Relaxed structures from a DFT study of the reaction H* + H* → H2(g) (recombinative desorption) at an adatom and the nearest rest atom (Ge-H and Ge-H) on otherwise clean Ge(111)-2×2 with adatoms

They can include metastable forms and reference structures, such as a clean host or a free molecule. Learned potentials proposed many of the starting structures, and made any amorphous part.

A slab (Ge99H14), relaxed in r2SCAN+rVV10 with the first 36 atoms held:
113
Lattice="13.8573 0 0 6.9286 12.0007 0 0 0 27.5" pbc="T T F"
H 0 0 6
H 6.929 0 6
H 3.464 2 6
H 10.393 2 6
H 6.929 4 6
H 13.857 4 6
H 3.464 6 6
H 10.393 6 6
H 6.929 8.001 6
H 13.857 8.001 6
H 10.393 10.001 6
H 17.322 10.001 6
Ge 0 0 7.54
Ge 6.929 0 7.54
Ge 3.464 2 7.54
Ge 10.393 2 7.54
Ge 6.929 4 7.54
Ge 13.857 4 7.54
Ge 3.464 6 7.54
Ge 10.393 6 7.54
Ge 6.929 8.001 7.54
Ge 13.857 8.001 7.54
Ge 10.393 10.001 7.54
Ge 17.322 10.001 7.54
Ge 2.309 0 8.357
Ge 9.238 0 8.357
Ge 5.774 2 8.357
Ge 12.703 2 8.357
Ge 2.309 4 8.357
Ge 9.238 4 8.357
Ge 5.774 6 8.357
Ge 12.703 6 8.357
Ge 9.238 8.001 8.357
Ge 16.167 8.001 8.357
Ge 5.774 10.001 8.357
Ge 12.703 10.001 8.357
Ge 2.304 0.007 10.812
Ge 5.767 2 10.754
Ge 12.705 2 10.805
Ge 9.237 4.007 10.806
Ge 16.161 3.994 10.812
Ge 5.782 6.003 10.812
Ge 12.706 6.007 10.754
Ge 9.235 7.996 10.812
Ge 16.164 8.005 10.811
Ge 5.777 9.994 10.755
Ge 12.711 9.999 10.812
Ge 16.166 11.995 10.806
Ge 4.632 0.018 11.601
Ge 8.046 1.999 11.578
Ge 4.632 3.98 11.6
Ge 11.568 4.035 11.584
Ge 14.989 5.999 11.607
Ge 4.63 8.02 11.606
Ge 11.559 7.98 11.605
Ge 8.06 10.001 11.606
Ge 18.497 11.966 11.585
Ge 15.005 2 11.665
Ge 8.087 6 11.666
Ge 15.016 10 11.666
Ge 8.018 2.001 14.011
Ge 11.585 4.067 14.017
Ge 18.514 11.934 14.019
Ge 4.667 0.062 14.058
Ge 14.989 2.001 14.139
Ge 4.668 3.937 14.057
Ge 8.094 6.01 14.14
Ge 14.918 5.99 14.065
Ge 11.584 7.916 14.064
Ge 18.511 8.086 14.065
Ge 7.988 10.012 14.064
Ge 15.023 9.992 14.141
Ge 10.4 2 14.443
Ge 17.317 6.004 14.489
Ge 10.387 9.991 14.49
Ge 13.842 0.014 15.024
Ge 3.442 1.999 14.961
Ge 6.956 4.006 14.98
Ge 13.842 3.986 15.023
Ge 10.389 5.981 15.021
Ge 6.93 7.993 15.005
Ge 13.86 8.008 15.007
Ge 17.317 10.02 15.023
Ge 13.884 11.994 14.982
Ge 10.396 2.008 16.767
Ge 17.303 6.028 16.887
Ge 10.381 10.005 16.887
Ge 6.968 0.02 17.481
Ge 3.463 2.007 17.45
Ge 6.965 3.988 17.478
Ge 13.719 4.116 17.534
Ge 10.554 5.969 17.532
Ge 13.772 7.85 17.512
Ge 6.848 8.16 17.509
Ge 17.482 10.043 17.534
Ge 20.645 11.892 17.536
Ge 16.217 7.941 18.044
Ge 9.293 8.072 18.035
Ge 9.396 0.203 18.113
Ge 12.467 2.003 18.108
Ge 9.393 3.807 18.113
Ge 16.172 4.132 18.057
Ge 5.654 6.029 18.055
Ge 12.582 9.98 18.06
Ge 9.241 11.881 18.064
Ge 5.769 2.003 18.213
Ge 12.7 6.004 18.772
Ge 5.772 9.999 18.772
Ge 17.311 6.019 19.493
Ge 10.378 9.984 19.493
Ge 10.406 2.006 19.664
H 5.749 2.004 19.754
H 10.391 2.008 21.217
